Relaxed point defects in NbS3 (P-1)

Each is one defect in a periodic cell, named by the atoms that it adds and removes. Nearby atoms may have rearranged, and its site needn't be the most stable one. Unless it was free, the lattice is the bulk crystal's, which may come from another functional.

One Nb vacancy (Nb15S48, atomic moments summing to 0.7 μB), loosely relaxed in HSE06:
63
Lattice="-1.1456 6.7321 9.1206 -1.143 -6.777 9.1034 9.9891 6.7526 0.0023" pbc="T T T"
S 9.644 5.855 1.668
S 4.666 2.55 1.764
Nb 5.679 4.393 3.227
S 3.227 0.8 4.009
S 8.102 7.566 4.017
S 8.171 4.238 4.117
S 3.173 4.285 4.13
S 0.675 2.45 4.942
S 0.688 -0.826 4.986
S 5.687 2.496 4.97
S 5.66 5.948 5.15
Nb 3.146 2.45 5.846
Nb 3.162 -0.741 5.894
Nb 8.17 2.36 5.891
Nb 8.192 6.013 5.891
Nb 8.191 9.207 5.855
Nb 3.17 6.058 5.991
S -0.788 -2.566 7.363
S 2.164 -2.569 7.384
S -0.813 4.207 7.447
S 2.178 4.205 7.446
S 4.175 4.187 7.423
S 7.207 4.202 7.415
S 7.181 10.948 7.449
S -0.762 0.868 7.487
S 2.171 0.861 7.54
S 4.175 0.875 7.507
S 4.203 7.625 7.624
S 7.224 7.618 7.559
S 7.197 0.869 7.664
S 2.211 7.623 7.685
S 0.488 -0.928 10.578
S 3.53 -0.892 10.599
S 5.528 -0.887 10.586
S 0.5 5.641 10.571
S 8.488 5.832 10.631
S 5.44 5.852 10.554
S 3.442 5.879 10.677
S 0.491 -4.166 10.759
S 0.539 2.431 10.838
S 3.529 2.524 10.839
S 8.547 2.611 10.776
S 8.532 9.227 10.811
S 5.513 9.271 10.849
S 5.522 2.52 10.866
Nb -0.47 -2.428 12.348
Nb -0.478 0.614 12.281
Nb 4.523 0.64 12.299
Nb -0.465 4.286 12.344
Nb 4.509 4.366 12.345
Nb 4.52 7.394 12.311
S 2.019 0.734 13.124
S 7.025 7.489 13.127
S 2.029 4.213 13.242
S 7.02 4.264 13.241
S -0.473 2.416 14.096
S 4.508 2.471 14.082
S -0.466 -0.84 14.26
S 4.543 5.926 14.264
Nb 2.029 2.333 15.008
Nb 7.034 6.035 15.103
S 3.013 4.174 16.513
S -1.947 0.854 16.743

One Nb vacancy (Nb15S48, charge -2, atomic moments summing to 0.7 μB), loosely relaxed in HSE06:
63
Lattice="-1.1456 6.7321 9.1206 -1.143 -6.777 9.1034 9.9891 6.7526 0.0023" pbc="T T T"
S 9.657 5.857 1.646
S 4.674 2.555 1.755
Nb 5.679 4.387 3.235
S 3.23 0.799 3.943
S 8.089 7.557 3.949
S 8.167 4.259 4.142
S 3.173 4.273 4.16
S 0.671 2.405 4.941
S 0.689 -0.79 4.973
S 5.693 2.471 4.959
S 5.653 5.97 5.142
Nb 3.14 2.342 5.844
Nb 3.157 -0.649 5.884
Nb 8.161 2.354 5.88
Nb 8.195 6.107 5.882
Nb 8.196 9.1 5.85
Nb 3.173 6.075 5.979
S 2.162 -2.552 7.332
S -0.792 -2.549 7.308
S -0.82 4.2 7.39
S 2.178 4.197 7.391
S 4.172 4.17 7.371
S 7.206 4.221 7.373
S 7.177 10.929 7.392
S -0.76 0.864 7.558
S 2.176 0.858 7.616
S 4.169 0.87 7.573
S 4.211 7.632 7.623
S 7.236 7.615 7.628
S 7.194 0.874 7.67
S 2.219 7.629 7.695
S 0.504 5.592 10.522
S 5.45 5.835 10.547
S 0.483 -0.96 10.566
S 3.511 -0.915 10.6
S 5.51 -0.911 10.564
S 8.484 5.802 10.623
S 3.45 5.864 10.651
S 0.485 -4.186 10.767
S 3.511 2.532 10.839
S 8.539 2.598 10.789
S 8.53 9.233 10.824
S 5.521 9.275 10.842
S 0.534 2.412 10.854
S 5.504 2.522 10.858
Nb -0.487 0.597 12.277
Nb 4.514 0.633 12.276
Nb 4.505 4.365 12.349
Nb 4.52 7.389 12.288
Nb -0.477 -2.446 12.373
Nb -0.463 4.3 12.358
S 2.008 0.729 13.105
S 7.027 7.487 13.109
S 2.03 4.233 13.267
S 7.013 4.253 13.272
S -0.475 2.405 14.077
S 4.495 2.446 14.07
S -0.467 -0.832 14.268
S 4.543 5.951 14.256
Nb 2.03 2.328 14.996
Nb 7.026 6.054 15.087
S 3.009 4.19 16.475
S -1.95 0.859 16.742

One Nb vacancy (Nb15S48, charge -3), loosely relaxed in HSE06:
63
Lattice="-1.1456 6.7321 9.1206 -1.143 -6.777 9.1034 9.9891 6.7526 0.0023" pbc="T T T"
S 9.671 5.927 1.734
S 4.65 2.532 1.772
Nb 5.671 4.375 3.246
S 3.228 0.779 3.947
S 8.094 7.538 3.953
S 8.166 4.249 4.155
S 3.174 4.276 4.155
S 0.674 2.408 4.907
S 0.694 -0.787 4.994
S 5.687 2.463 4.97
S 5.655 5.963 5.149
Nb 3.129 2.341 5.834
Nb 8.209 9.1 5.836
Nb 3.162 -0.654 5.895
Nb 8.16 2.354 5.898
Nb 8.199 6.102 5.89
Nb 3.171 6.072 5.978
S -0.801 -2.554 7.339
S 2.166 -2.557 7.342
S -0.811 4.201 7.387
S 2.167 4.196 7.384
S 4.162 4.163 7.371
S 7.2 4.227 7.379
S 7.185 10.924 7.385
S -0.745 0.871 7.544
S 2.177 0.859 7.619
S 4.171 0.88 7.567
S 4.219 7.618 7.626
S 7.252 7.625 7.628
S 7.204 0.864 7.689
S 2.226 7.623 7.706
S 0.5 5.579 10.525
S 0.482 -0.868 10.575
S 3.513 -0.928 10.609
S 5.517 -0.933 10.57
S 5.454 5.825 10.559
S 8.478 5.881 10.635
S 0.517 -4.092 10.721
S 8.5 2.689 10.739
S 3.448 5.847 10.667
S 3.541 2.523 10.842
S 8.547 9.276 10.806
S 0.553 2.446 10.883
S 5.541 2.504 10.88
S 5.505 9.265 10.856
Nb -0.474 -2.425 12.307
Nb -0.488 0.646 12.289
Nb 4.525 0.62 12.283
Nb 4.515 7.378 12.299
Nb -0.461 4.302 12.368
Nb 4.52 4.354 12.361
S 2.018 0.736 13.115
S 7.023 7.5 13.12
S 2.042 4.227 13.282
S 7.017 4.26 13.267
S -0.473 2.421 14.109
S 4.505 2.435 14.078
S -0.465 -0.834 14.252
S 4.547 5.943 14.268
Nb 2.036 2.327 15.011
Nb 7.034 6.056 15.087
S 3.014 4.188 16.496
S -1.942 0.852 16.747

One interstitial Nb atom (Nb17S48, charge +3), loosely relaxed in r2SCAN+rVV10:
65
Lattice="-1.1456 6.7321 9.1206 -1.143 -6.777 9.1034 9.9891 6.7526 0.0023" pbc="T T T"
S 4.668 2.552 1.539
S 6.706 5.863 1.622
S 9.623 5.872 1.577
Nb 0.641 0.953 3.017
Nb 5.634 4.209 3.223
S 3.166 0.88 3.979
S 3.18 4.207 4.143
S 8.202 4.207 4.121
S 8.172 7.532 4.154
S 0.727 -0.766 4.95
S 0.681 2.493 5.002
S 5.701 2.515 5.088
S 5.701 5.895 5.092
Nb 3.221 -0.702 5.909
Nb 3.201 2.385 5.947
Nb 8.186 9.354 5.942
Nb 3.201 6.026 5.952
Nb 8.26 2.639 6.065
Nb 8.257 5.772 6.071
S -0.098 -2.548 7.179
S 2.147 4.205 7.425
S 2.373 -2.55 7.471
S 7.206 0.813 7.511
S 4.155 4.202 7.529
S 7.2 7.59 7.519
S 2.198 0.814 7.643
S -0.78 0.858 7.572
S -0.75 4.202 7.586
S 4.21 0.817 7.655
S 2.196 7.591 7.651
S 4.208 7.584 7.665
S 7.219 10.953 7.657
S 7.085 4.2 7.762
Nb -1.019 -2.561 9.395
S 0.689 -4.119 10.615
S 0.685 -1.013 10.621
S 3.524 -0.91 10.647
S 0.507 2.492 10.625
S 5.464 2.48 10.642
S 0.507 5.886 10.632
S 5.465 5.895 10.646
S 5.563 9.287 10.742
S 8.477 9.277 10.691
S 3.38 2.484 10.785
S 3.38 5.891 10.79
S 7.995 2.511 10.851
S 7.992 5.864 10.866
Nb -0.504 0.687 12.132
Nb -0.509 -2.567 12.231
Nb 4.526 0.763 12.278
Nb -0.436 4.187 12.315
Nb 4.493 4.187 12.268
Nb 4.525 7.603 12.286
S 2.019 0.758 13.091
S 2.031 4.185 13.234
S 6.984 4.184 13.158
S 7.027 7.613 13.269
S -0.463 -0.859 14.109
S -0.416 2.404 14.07
S 4.553 2.473 14.127
S 4.553 5.89 14.13
Nb 2.078 2.337 15.026
Nb 7.042 5.781 15.051
S 3.262 4.181 16.401
S -1.918 0.769 16.671

One interstitial Nb atom (Nb17S48, charge +1), loosely relaxed in r2SCAN+rVV10:
65
Lattice="-1.1456 6.7321 9.1206 -1.143 -6.777 9.1034 9.9891 6.7526 0.0023" pbc="T T T"
S 1.81 2.417 1.569
S 4.635 2.528 1.567
S 9.127 5.903 1.726
Nb 0.599 0.79 3.086
Nb 5.66 4.166 3.232
S 3.179 0.822 4.01
S 8.124 7.589 4.022
S 3.175 4.188 4.139
S 8.167 4.18 4.184
S 0.683 -0.82 5.016
S 0.67 2.483 4.991
S 5.697 5.942 5.028
S 5.689 2.465 5.086
Nb 3.236 6.053 5.938
Nb 3.188 -0.683 5.957
Nb 3.169 2.344 5.954
Nb 8.27 2.347 6.037
Nb 8.189 6.062 5.95
Nb 8.195 9.129 5.954
S 2.175 -2.587 7.387
S 2.197 4.226 7.444
S -0.776 -2.523 7.496
S -0.786 4.179 7.546
S 4.203 4.189 7.464
S 7.205 4.216 7.459
S 4.442 7.592 7.504
S 7.194 10.956 7.509
S -0.714 0.846 7.602
S 2.163 0.824 7.691
S 4.182 0.834 7.7
S 2.405 7.597 7.725
S 7.271 7.595 7.739
S 7.086 0.876 7.794
Nb -1.031 -5.912 9.411
S 0.486 -0.947 10.472
S 8.471 5.828 10.541
S 5.466 -0.922 10.636
S 0.672 6.002 10.582
S 0.491 2.52 10.682
S 5.525 2.557 10.683
S 3.521 5.871 10.662
S 5.562 5.884 10.745
S 5.541 9.251 10.729
S 3.377 -0.926 10.801
S 3.392 2.55 10.804
S 8.472 9.245 10.765
S 8.007 2.55 10.873
Nb -0.495 -2.49 12.219
Nb -0.463 0.625 12.214
Nb 4.511 0.807 12.214
Nb -0.503 4.368 12.161
Nb 4.498 7.558 12.292
Nb 4.524 4.245 12.351
S 2.026 0.768 13.078
S 2.044 4.236 13.243
S 7.052 7.524 13.203
S 7.027 4.27 13.323
S -0.422 2.517 13.974
S -0.42 -0.908 14.147
S 4.552 2.454 14.134
S 4.546 5.933 14.222
Nb 2.076 2.331 15.002
Nb 7.119 6.065 15.221
S -1.214 0.86 16.347
S 3.034 4.176 16.573

One interstitial Nb atom (Nb17S48, charge -1), loosely relaxed in r2SCAN+rVV10:
65
Lattice="-1.1456 6.7321 9.1206 -1.143 -6.777 9.1034 9.9891 6.7526 0.0023" pbc="T T T"
S 1.831 2.412 1.586
S 4.68 2.512 1.649
S 9.132 5.909 1.728
Nb 0.609 0.779 3.098
Nb 5.649 4.353 3.206
S 3.185 0.793 4.009
S 8.131 7.556 4.027
S 3.17 4.225 4.138
S 8.175 4.218 4.187
S 0.686 -0.819 5.037
S 0.674 2.483 4.992
S 5.697 2.464 5.005
S 5.706 5.95 5.11
Nb 3.197 2.35 5.93
Nb 8.175 9.129 5.938
Nb 3.199 -0.67 5.974
Nb 8.243 2.351 6.014
Nb 3.236 6.066 5.964
Nb 8.194 6.067 5.975
S 2.183 -2.587 7.388
S 4.216 4.184 7.442
S -0.773 -2.539 7.5
S -0.787 4.174 7.546
S 2.209 4.219 7.452
S 7.206 4.213 7.464
S 4.43 7.62 7.531
S 7.191 10.952 7.508
S -0.72 0.87 7.612
S 2.167 0.856 7.678
S 4.184 0.864 7.712
S 2.4 7.628 7.729
S 7.264 7.61 7.747
S 7.083 0.896 7.812
Nb -1.024 -5.904 9.431
S 0.472 -0.946 10.47
S 5.414 -0.934 10.487
S 3.369 -0.941 10.622
S 8.459 5.82 10.559
S 3.518 5.858 10.555
S 5.552 5.863 10.604
S 0.688 6.008 10.582
S 0.503 2.517 10.705
S 5.451 2.527 10.749
S 8.479 9.25 10.769
S 3.388 2.533 10.895
S 8.011 2.533 10.908
S 5.562 9.253 10.862
Nb -0.489 -2.485 12.232
Nb -0.468 0.613 12.226
Nb 4.496 0.628 12.22
Nb -0.494 4.383 12.171
Nb 4.517 4.363 12.33
Nb 4.512 7.39 12.288
S 2.017 0.726 13.079
S 7.056 7.491 13.203
S 2.037 4.266 13.25
S 7.029 4.286 13.324
S -0.426 2.515 13.97
S 4.55 2.448 14.062
S -0.424 -0.911 14.168
S 4.56 5.941 14.288
Nb 2.092 2.329 14.983
Nb 7.112 6.069 15.235
S -1.231 0.876 16.348
S 3.043 4.165 16.549

One interstitial Nb atom (Nb17S48, charge -3), loosely relaxed in r2SCAN+rVV10:
65
Lattice="-1.1456 6.7321 9.1206 -1.143 -6.777 9.1034 9.9891 6.7526 0.0023" pbc="T T T"
S 9.491 5.83 1.511
S 4.143 2.538 1.815
Nb 0.629 0.647 3.103
Nb 5.641 4.297 3.115
S 3.114 0.791 4.038
S 8.146 7.503 3.962
S 8.151 4.223 4.137
S 3.157 4.307 4.215
S 0.674 2.471 4.945
S 5.652 2.476 4.977
S 5.697 5.873 5.041
S 0.683 -0.803 5.101
Nb 8.172 2.34 5.93
Nb 3.164 2.367 5.938
Nb 8.205 9.108 5.866
Nb 3.169 -0.681 5.987
Nb 8.203 6.071 5.952
Nb 3.212 6.117 6.116
S 4.866 7.646 7.247
S -0.802 -2.558 7.437
S 2.171 -2.555 7.44
S -0.812 4.181 7.428
S 7.168 4.215 7.422
S -0.6 0.872 7.528
S 2.162 4.197 7.47
S 4.192 4.189 7.523
S 4.257 0.87 7.615
S 2.234 0.867 7.749
S 7.141 0.858 7.678
S 7.328 7.632 7.689
S 2.055 7.636 7.828
Nb 3.947 7.607 9.479
S 5.469 -0.959 10.452
S 3.453 -0.937 10.543
S 0.428 5.813 10.505
S 8.485 5.862 10.538
S 0.546 -0.897 10.596
S 5.689 5.999 10.58
S 5.498 2.527 10.708
S 5.685 9.145 10.722
S 0.461 -4.225 10.763
S 3.461 2.499 10.794
S 2.978 5.867 10.82
S 8.5 9.242 10.771
S 0.565 2.498 10.867
S 8.359 2.53 10.887
Nb 4.526 0.603 12.2
Nb 4.486 4.393 12.179
Nb 4.447 7.488 12.206
Nb -0.502 -2.388 12.315
Nb -0.501 0.631 12.271
Nb -0.504 4.329 12.318
S 7.011 7.517 13.138
S 2.042 0.733 13.187
S 7.015 4.274 13.25
S 2.007 4.203 13.314
S 4.554 2.499 13.955
S -0.47 2.434 14.113
S 4.514 5.915 14.17
S -0.463 -0.812 14.268
Nb 2.058 2.303 15.121
Nb 7.033 6.065 15.105
S 6.006 4.152 16.485
S 3.056 4.186 16.589
S -1.956 0.849 16.833

One interstitial Nb atom (Nb17S48, charge -2, atomic moments summing to 0.8 μB), loosely relaxed in r2SCAN+rVV10:
65
Lattice="-1.1456 6.7321 9.1206 -1.143 -6.777 9.1034 9.9891 6.7526 0.0023" pbc="T T T"
S 9.495 5.834 1.513
S 4.142 2.547 1.82
Nb 0.631 0.649 3.108
Nb 5.634 4.297 3.118
S 3.115 0.795 4.027
S 8.14 7.503 3.963
S 8.149 4.224 4.135
S 3.157 4.306 4.209
S 0.677 2.471 4.949
S 5.651 2.48 4.982
S 5.696 5.87 5.048
S 0.687 -0.804 5.104
Nb 8.173 2.345 5.925
Nb 3.162 2.374 5.932
Nb 8.204 9.107 5.868
Nb 3.174 -0.685 5.978
Nb 8.203 6.068 5.952
Nb 3.224 6.111 6.099
S 4.867 7.642 7.247
S -0.805 -2.564 7.438
S 2.181 -2.556 7.446
S -0.824 4.183 7.438
S 7.174 4.216 7.434
S -0.602 0.868 7.527
S 2.17 4.204 7.478
S 4.185 4.19 7.533
S 4.251 0.871 7.615
S 2.24 0.863 7.745
S 7.146 0.857 7.678
S 7.337 7.629 7.698
S 2.072 7.636 7.823
Nb 3.962 7.607 9.482
S 5.462 -0.954 10.453
S 3.454 -0.936 10.539
S 0.421 5.816 10.504
S 8.487 5.856 10.54
S 0.538 -0.897 10.591
S 5.679 5.997 10.583
S 5.489 2.526 10.697
S 5.671 9.151 10.727
S 0.459 -4.227 10.755
S 3.47 2.503 10.774
S 2.976 5.869 10.826
S 8.501 9.244 10.766
S 0.551 2.498 10.855
S 8.367 2.528 10.886
Nb 4.519 0.608 12.205
Nb 4.484 4.388 12.189
Nb 4.446 7.491 12.217
Nb -0.498 -2.391 12.317
Nb -0.504 0.632 12.271
Nb -0.506 4.33 12.319
S 7.015 7.519 13.13
S 2.043 0.735 13.173
S 7.015 4.269 13.249
S 2.01 4.2 13.309
S 4.553 2.498 13.961
S -0.468 2.435 14.112
S 4.513 5.918 14.179
S -0.462 -0.812 14.271
Nb 2.068 2.305 15.111
Nb 7.03 6.062 15.097
S 6.011 4.148 16.499
S 3.049 4.178 16.602
S -1.962 0.845 16.829

One interstitial Nb atom (Nb17S48, atomic moments summing to 0.8 μB), loosely relaxed in r2SCAN+rVV10:
65
Lattice="-1.1456 6.7321 9.1206 -1.143 -6.777 9.1034 9.9891 6.7526 0.0023" pbc="T T T"
S 1.818 2.421 1.591
S 4.626 2.531 1.568
S 9.126 5.895 1.717
Nb 0.599 0.777 3.092
Nb 5.662 4.176 3.227
S 3.178 0.82 4.014
S 8.123 7.582 4.031
S 3.178 4.19 4.141
S 8.163 4.184 4.192
S 0.683 -0.816 5.036
S 0.671 2.484 4.989
S 5.695 5.944 5.032
S 5.686 2.464 5.079
Nb 3.232 6.057 5.937
Nb 3.194 -0.679 5.965
Nb 3.171 2.343 5.955
Nb 8.26 2.328 6.024
Nb 8.188 6.064 5.962
Nb 8.197 9.129 5.955
S 2.178 -2.584 7.385
S 2.193 4.223 7.439
S -0.778 -2.536 7.487
S -0.786 4.194 7.54
S 4.202 4.194 7.463
S 7.2 4.206 7.453
S 4.434 7.595 7.503
S 7.192 10.964 7.494
S -0.714 0.849 7.61
S 2.166 0.826 7.694
S 4.192 0.842 7.709
S 2.382 7.601 7.711
S 7.265 7.603 7.742
S 7.083 0.862 7.791
Nb -1.021 -5.908 9.442
S 0.496 -0.948 10.463
S 8.476 5.824 10.535
S 5.482 -0.926 10.628
S 0.679 5.992 10.586
S 0.499 2.528 10.686
S 5.542 2.559 10.698
S 3.509 5.874 10.651
S 5.557 5.885 10.73
S 5.545 9.25 10.736
S 3.377 -0.929 10.792
S 3.389 2.55 10.814
S 8.472 9.251 10.779
S 8.009 2.539 10.888
Nb -0.488 -2.482 12.218
Nb -0.456 0.621 12.204
Nb 4.514 0.795 12.21
Nb -0.503 4.375 12.178
Nb 4.518 4.257 12.345
Nb 4.495 7.552 12.285
S 2.031 0.766 13.074
S 2.044 4.242 13.249
S 7.05 7.521 13.186
S 7.025 4.271 13.321
S -0.419 2.504 13.97
S -0.413 -0.903 14.139
S 4.55 2.455 14.127
S 4.542 5.937 14.219
Nb 2.075 2.331 14.998
Nb 7.108 6.082 15.204
S -1.227 0.85 16.354
S 3.04 4.172 16.574

One interstitial Nb atom (Nb17S48, charge +2, atomic moments summing to 0.9 μB), loosely relaxed in r2SCAN+rVV10:
65
Lattice="-1.1456 6.7321 9.1206 -1.143 -6.777 9.1034 9.9891 6.7526 0.0023" pbc="T T T"
S 4.666 2.547 1.541
S 6.707 5.865 1.625
S 9.624 5.887 1.561
Nb 0.632 0.943 3.032
Nb 5.633 4.209 3.22
S 3.166 0.882 3.979
S 3.181 4.207 4.146
S 8.203 4.206 4.1
S 8.169 7.535 4.176
S 0.724 -0.758 4.947
S 0.679 2.511 5.007
S 5.697 2.519 5.087
S 5.696 5.891 5.091
Nb 3.216 -0.698 5.907
Nb 3.199 2.384 5.949
Nb 3.199 6.029 5.951
Nb 8.184 9.407 5.951
Nb 8.259 2.677 6.064
Nb 8.256 5.728 6.072
S -0.085 -2.551 7.198
S 2.148 4.206 7.424
S 2.37 -2.55 7.47
S 7.208 0.814 7.483
S -0.78 0.852 7.528
S 4.157 4.203 7.531
S 7.202 7.587 7.489
S 2.199 0.816 7.649
S -0.753 4.199 7.634
S 4.212 0.816 7.654
S 2.196 7.59 7.655
S 4.21 7.588 7.662
S 7.219 10.952 7.704
S 7.084 4.198 7.787
Nb -1.014 -2.562 9.405
S 0.692 -4.118 10.621
S 0.688 -1.014 10.623
S 3.522 -0.905 10.648
S 0.505 2.469 10.621
S 5.474 2.477 10.645
S 0.504 5.912 10.62
S 5.473 5.899 10.649
S 5.564 9.285 10.745
S 8.479 9.265 10.684
S 3.383 2.484 10.786
S 3.383 5.892 10.791
S 7.995 2.502 10.853
S 7.991 5.871 10.865
Nb -0.513 0.689 12.143
Nb -0.511 -2.567 12.215
Nb 4.532 0.763 12.284
Nb -0.428 4.194 12.295
Nb 4.494 4.187 12.264
Nb 4.531 7.602 12.293
S 2.02 0.758 13.09
S 6.981 4.183 13.14
S 2.031 4.187 13.232
S 7.024 7.604 13.289
S -0.464 -0.875 14.113
S -0.42 2.398 14.062
S 4.55 2.48 14.127
S 4.55 5.884 14.131
Nb 2.072 2.335 15.022
Nb 7.04 5.728 15.061
S 3.263 4.181 16.388
S -1.92 0.772 16.63

One interstitial Nb atom (Nb17S48, charge +3), loosely relaxed in HSE06:
65
Lattice="-1.1456 6.7321 9.1206 -1.143 -6.777 9.1034 9.9891 6.7526 0.0023" pbc="T T T"
S 4.686 2.556 1.576
S 9.631 5.874 1.642
S 6.701 5.857 1.666
Nb 0.629 0.99 3.024
Nb 5.632 4.205 3.248
S 3.164 0.889 3.968
S 8.206 4.206 4.131
S 3.18 4.204 4.154
S 8.176 7.535 4.17
S 0.718 -0.766 4.947
S 0.676 2.495 4.992
S 5.709 2.514 5.095
S 5.708 5.897 5.095
Nb 3.222 -0.682 5.886
Nb 3.203 2.365 5.926
Nb 3.202 6.044 5.928
Nb 8.188 9.408 5.924
Nb 8.261 2.668 6.072
Nb 8.258 5.743 6.076
S -0.106 -2.548 7.194
S 2.394 -2.552 7.414
S 7.217 0.803 7.442
S 2.154 4.204 7.356
S 7.21 7.603 7.449
S -0.787 0.868 7.499
S 4.144 4.202 7.46
S 2.207 0.814 7.612
S 4.202 0.819 7.624
S -0.757 4.202 7.584
S 2.207 7.59 7.619
S 4.202 7.581 7.631
S 7.23 10.953 7.655
S 7.096 4.202 7.782
Nb -1.014 -2.561 9.402
S 0.678 -4.108 10.624
S 0.676 -1.028 10.633
S 3.543 -0.913 10.687
S 0.496 2.487 10.686
S 5.44 2.479 10.676
S 0.498 5.89 10.698
S 5.44 5.899 10.686
S 3.393 2.481 10.824
S 3.394 5.897 10.831
S 5.556 9.293 10.778
S 8.483 9.276 10.757
S 7.999 2.527 10.872
S 7.998 5.849 10.885
Nb -0.516 0.657 12.139
Nb -0.514 -2.57 12.228
Nb 4.533 0.753 12.301
Nb -0.433 4.184 12.347
Nb 4.485 4.185 12.287
Nb 4.532 7.621 12.31
S 2.018 0.75 13.078
S 6.981 4.184 13.128
S 2.029 4.183 13.249
S 7.03 7.612 13.285
S -0.467 -0.863 14.097
S -0.424 2.403 14.067
S 4.553 2.475 14.119
S 4.552 5.89 14.122
Nb 2.079 2.314 15.002
Nb 7.043 5.728 15.033
S 3.25 4.18 16.34
S -1.924 0.758 16.6

One interstitial Nb atom (Nb17S48, charge +2, atomic moments summing to 0.9 μB), loosely relaxed in HSE06:
65
Lattice="-1.1456 6.7321 9.1206 -1.143 -6.777 9.1034 9.9891 6.7526 0.0023" pbc="T T T"
S 4.687 2.553 1.581
S 9.634 5.904 1.609
S 6.705 5.86 1.67
Nb 0.624 0.976 3.04
Nb 5.635 4.206 3.247
S 3.166 0.89 3.97
S 8.206 4.209 4.114
S 3.182 4.207 4.155
S 8.17 7.537 4.184
S 0.717 -0.731 4.947
S 0.676 2.515 4.998
S 5.702 2.517 5.093
S 5.701 5.893 5.096
Nb 3.212 -0.68 5.884
Nb 3.201 2.37 5.927
Nb 3.201 6.042 5.929
Nb 8.186 9.424 5.933
Nb 8.267 2.689 6.058
Nb 8.261 5.716 6.069
S -0.092 -2.552 7.2
S 2.383 -2.551 7.409
S 7.218 0.812 7.427
S 2.158 4.206 7.36
S 7.211 7.592 7.436
S -0.788 0.858 7.477
S 4.149 4.204 7.466
S 2.207 0.819 7.616
S 4.203 0.819 7.621
S -0.762 4.199 7.603
S 2.204 7.59 7.619
S 4.201 7.588 7.626
S 7.228 10.952 7.671
S 7.108 4.196 7.793
Nb -1.006 -2.566 9.415
S 0.683 -4.107 10.643
S 0.68 -1.034 10.638
S 3.545 -0.91 10.689
S 0.494 2.453 10.684
S 5.45 2.479 10.687
S 0.495 5.93 10.671
S 5.449 5.898 10.692
S 8.487 9.25 10.748
S 3.395 2.48 10.83
S 3.394 5.897 10.835
S 5.56 9.29 10.784
S 7.996 2.517 10.884
S 7.994 5.851 10.887
Nb -0.521 0.646 12.147
Nb -0.519 -2.568 12.22
Nb 4.538 0.754 12.308
Nb -0.426 4.203 12.318
Nb 4.484 4.186 12.29
Nb 4.536 7.617 12.316
S 2.02 0.747 13.079
S 6.978 4.183 13.135
S 2.032 4.189 13.245
S 7.025 7.601 13.294
S -0.427 2.375 14.048
S -0.466 -0.879 14.104
S 4.547 2.478 14.122
S 4.547 5.887 14.126
Nb 2.066 2.317 14.996
Nb 7.042 5.712 15.043
S 3.246 4.181 16.326
S -1.926 0.768 16.579

One interstitial Nb atom (Nb17S48, charge +1), loosely relaxed in HSE06:
65
Lattice="-1.1456 6.7321 9.1206 -1.143 -6.777 9.1034 9.9891 6.7526 0.0023" pbc="T T T"
S 1.804 2.417 1.606
S 4.648 2.526 1.605
S 9.132 5.906 1.748
Nb 0.59 0.79 3.077
Nb 5.658 4.152 3.263
S 3.175 0.819 4.001
S 8.123 7.585 4.014
S 3.175 4.188 4.148
S 8.168 4.18 4.196
S 0.681 -0.813 5.003
S 0.668 2.476 4.97
S 5.697 5.947 5.025
S 5.693 2.456 5.095
Nb 3.189 -0.672 5.934
Nb 3.168 2.332 5.929
Nb 3.236 6.062 5.918
Nb 8.191 6.073 5.93
Nb 8.201 9.118 5.929
Nb 8.272 2.335 6.032
S 2.183 -2.587 7.324
S -0.78 -2.52 7.44
S 2.205 4.221 7.382
S 4.196 4.187 7.402
S 7.216 4.219 7.405
S 7.204 10.952 7.45
S -0.791 4.174 7.491
S 4.427 7.593 7.475
S -0.723 0.846 7.567
S 2.17 0.826 7.648
S 4.172 0.835 7.667
S 2.414 7.598 7.693
S 7.278 7.599 7.699
S 7.105 0.876 7.795
Nb -1.028 -5.908 9.44
S 0.479 -0.946 10.507
S 8.48 5.83 10.568
S 0.668 6.005 10.607
S 5.454 -0.932 10.687
S 0.483 2.521 10.737
S 5.515 2.563 10.731
S 3.535 5.871 10.707
S 3.391 -0.933 10.846
S 3.407 2.555 10.85
S 5.555 5.883 10.793
S 8.48 9.246 10.817
S 5.534 9.252 10.773
S 8.01 2.544 10.915
Nb -0.499 -2.478 12.23
Nb -0.467 0.614 12.232
Nb 4.511 0.809 12.233
Nb -0.505 4.379 12.171
Nb 4.501 7.562 12.317
Nb 4.523 4.251 12.382
S 2.03 0.764 13.074
S 7.051 7.522 13.211
S 2.042 4.241 13.251
S 7.026 4.277 13.335
S -0.428 2.51 13.966
S 4.55 2.447 14.13
S -0.424 -0.904 14.153
S 4.548 5.941 14.226
Nb 2.075 2.32 14.98
Nb 7.117 6.078 15.215
S -1.233 0.859 16.361
S 3.028 4.175 16.509

One interstitial Nb atom (Nb17S48, atomic moments summing to 0.8 μB), loosely relaxed in HSE06:
65
Lattice="-1.1456 6.7321 9.1206 -1.143 -6.777 9.1034 9.9891 6.7526 0.0023" pbc="T T T"
S 1.815 2.424 1.65
S 4.637 2.532 1.599
S 9.133 5.893 1.74
Nb 0.596 0.765 3.105
Nb 5.659 4.157 3.257
S 3.176 0.816 4.009
S 8.123 7.576 4.027
S 3.178 4.192 4.149
S 8.162 4.185 4.203
S 0.68 -0.807 5.041
S 0.669 2.482 4.973
S 5.694 5.949 5.028
S 5.685 2.455 5.086
Nb 3.192 -0.67 5.944
Nb 3.169 2.334 5.931
Nb 3.228 6.065 5.913
Nb 8.188 6.071 5.945
Nb 8.202 9.122 5.932
Nb 8.26 2.307 6
S 2.185 -2.586 7.326
S -0.788 -2.545 7.429
S 2.2 4.222 7.379
S 4.192 4.193 7.403
S 7.209 4.2 7.396
S 7.2 10.968 7.429
S -0.796 4.2 7.481
S 4.409 7.596 7.475
S -0.729 0.851 7.578
S 2.176 0.83 7.653
S 4.184 0.843 7.675
S 2.378 7.601 7.671
S 7.268 7.607 7.702
S 7.109 0.859 7.777
Nb -1 -5.903 9.487
S 0.491 -0.95 10.493
S 8.488 5.825 10.556
S 0.678 5.99 10.619
S 5.481 -0.934 10.692
S 0.492 2.536 10.739
S 5.543 2.562 10.749
S 3.52 5.87 10.701
S 3.398 -0.932 10.841
S 5.548 5.881 10.783
S 5.533 9.254 10.769
S 8.485 9.258 10.828
S 8.012 2.534 10.947
S 3.412 2.552 10.854
Nb -0.495 -2.47 12.226
Nb -0.457 0.61 12.215
Nb 4.519 0.802 12.232
Nb -0.507 4.394 12.202
Nb 4.495 7.562 12.305
Nb 4.521 4.254 12.377
S 2.036 0.764 13.068
S 7.049 7.521 13.172
S 2.045 4.246 13.258
S 7.024 4.276 13.331
S -0.423 2.493 13.958
S -0.416 -0.898 14.14
S 4.55 2.448 14.128
S 4.539 5.946 14.214
Nb 2.07 2.321 14.974
Nb 7.103 6.101 15.174
S -1.255 0.845 16.359
S 3.031 4.171 16.513
